Relaxed structures: Ir(111) on Zr-ended SrZrO3(101) (orthorhombic perovskite structure)

The metal film is strained to fit the substrate, and the learned potential PET-MAD placed it. DFT then relaxed the substrate's upper half and the film's two nearest planes, with the rest of the film rigid.

The substrate's slab alone (48 O, 16 Sr and 16 Zr atoms), relaxed in r2SCAN+rVV10:
80
Lattice="0 8.1875 0 -16.4056 0 0 0 0 26.2861" pbc="T T F"
O -12.02 0.35 5.502
O -3.817 0.35 5.502
O -12.02 3.743 5.502
O -3.817 3.743 5.502
O -8.404 4.5 5.5
O -0.202 4.5 5.5
Sr -14.701 6.141 5.531
Sr -10.205 6.142 5.512
Sr -6.499 6.141 5.531
Sr -2.002 6.142 5.512
O -8.404 7.784 5.501
O -0.201 7.784 5.501
Sr -13.973 2.047 5.717
Sr -10.179 2.047 5.717
Sr -5.771 2.047 5.717
Sr -1.976 2.047 5.717
O -16.103 2.047 7.051
O -7.9 2.047 7.051
O -14.292 4.44 7.231
O -6.089 4.44 7.231
O -14.291 7.843 7.231
O -6.089 7.843 7.231
O -11.822 6.141 7.321
O -3.619 6.141 7.321
Zr -16.35 0.014 7.489
Zr -8.147 0.014 7.489
Zr -16.35 4.08 7.487
Zr -12.229 4.1 7.489
Zr -8.147 4.08 7.487
Zr -4.026 4.1 7.489
Zr -12.229 8.182 7.489
Zr -4.026 8.182 7.489
O -10.184 0.325 7.832
O -1.981 0.325 7.832
O -12.62 2.047 7.766
O -4.417 2.047 7.766
O -10.184 3.769 7.832
O -1.981 3.769 7.832
O -8.363 6.141 7.92
O -0.16 6.141 7.92
Sr -14.419 6.14 9.538
Sr -6.216 6.14 9.538
O -16 0.318 9.567
O -7.797 0.318 9.567
O -16.001 3.776 9.567
O -7.798 3.776 9.567
O -12.506 4.422 9.605
O -4.304 4.422 9.605
Sr -10.253 6.14 9.643
Sr -2.05 6.14 9.643
O -12.507 7.859 9.605
O -4.304 7.859 9.605
Sr -10.131 2.046 9.819
Sr -1.929 2.046 9.819
Sr -14.162 2.047 9.867
Sr -5.959 2.047 9.867
O -10.164 4.172 11.272
O -1.962 4.172 11.272
O -16.259 6.14 11.287
O -8.057 6.14 11.287
O -10.164 8.108 11.27
O -1.962 8.108 11.27
O -12.12 2.046 11.385
O -3.918 2.046 11.385
Zr -16.289 0.026 11.507
Zr -8.086 0.026 11.507
Zr -16.289 4.066 11.507
Zr -8.086 4.066 11.507
Zr -12.243 4.166 11.554
Zr -4.04 4.166 11.554
Zr -12.243 8.115 11.554
Zr -4.04 8.115 11.554
O -14.268 0.108 11.788
O -6.065 0.108 11.788
O -8.3 2.046 11.789
O -0.097 2.046 11.789
O -14.268 3.984 11.788
O -6.065 3.984 11.788
O -12.179 6.14 12.006
O -3.976 6.14 12.006

The strained film alone (84 Ir atoms), relaxed in r2SCAN+rVV10:
84
Lattice="0 8.1875 0 -16.4056 0 0 0 0 26.2861" pbc="T T F"
Ir -9.106 0.199 14.346
Ir -4.418 0.589 14.346
Ir -16.137 0.979 14.346
Ir -11.449 1.369 14.346
Ir -6.762 1.759 14.346
Ir -2.075 2.149 14.346
Ir -13.793 2.538 14.346
Ir -9.106 2.928 14.346
Ir -4.418 3.318 14.346
Ir -16.137 3.708 14.346
Ir -11.449 4.098 14.346
Ir -6.762 4.488 14.346
Ir -2.075 4.878 14.346
Ir -13.793 5.268 14.346
Ir -9.106 5.657 14.346
Ir -4.418 6.047 14.346
Ir -16.137 6.437 14.346
Ir -11.449 6.827 14.346
Ir -6.762 7.217 14.346
Ir -2.075 7.607 14.346
Ir -13.793 7.997 14.346
Ir -7.543 0.376 16.515
Ir -2.856 0.766 16.515
Ir -14.574 1.156 16.515
Ir -9.887 1.546 16.515
Ir -5.2 1.935 16.515
Ir -0.512 2.325 16.515
Ir -12.23 2.715 16.515
Ir -7.543 3.105 16.515
Ir -2.856 3.495 16.515
Ir -14.574 3.885 16.515
Ir -9.887 4.275 16.515
Ir -5.2 4.665 16.515
Ir -0.512 5.055 16.515
Ir -12.23 5.444 16.515
Ir -7.543 5.834 16.515
Ir -2.856 6.224 16.515
Ir -14.574 6.614 16.515
Ir -9.887 7.004 16.515
Ir -5.2 7.394 16.515
Ir -0.512 7.784 16.515
Ir -12.23 8.174 16.515
Ir -10.671 0.155 18.684
Ir -5.984 0.544 18.684
Ir -1.297 0.934 18.684
Ir -13.015 1.324 18.684
Ir -8.328 1.714 18.684
Ir -3.64 2.104 18.684
Ir -15.358 2.494 18.684
Ir -10.671 2.884 18.684
Ir -5.984 3.274 18.684
Ir -1.297 3.663 18.684
Ir -13.015 4.053 18.684
Ir -8.328 4.443 18.684
Ir -3.64 4.833 18.684
Ir -15.358 5.223 18.684
Ir -10.671 5.613 18.684
Ir -5.984 6.003 18.684
Ir -1.297 6.393 18.684
Ir -13.015 6.782 18.684
Ir -8.328 7.172 18.684
Ir -3.64 7.562 18.684
Ir -15.358 7.952 18.684
Ir -9.109 0.284 20.898
Ir -4.421 0.674 20.898
Ir -16.14 1.064 20.898
Ir -11.452 1.454 20.898
Ir -6.765 1.844 20.898
Ir -2.078 2.234 20.898
Ir -13.796 2.624 20.898
Ir -9.109 3.014 20.898
Ir -4.421 3.403 20.898
Ir -16.14 3.793 20.898
Ir -11.452 4.183 20.898
Ir -6.765 4.573 20.898
Ir -2.078 4.963 20.898
Ir -13.796 5.353 20.898
Ir -9.109 5.743 20.898
Ir -4.421 6.133 20.898
Ir -16.14 6.522 20.898
Ir -11.452 6.912 20.898
Ir -6.765 7.302 20.898
Ir -2.078 7.692 20.898
Ir -13.796 8.082 20.898
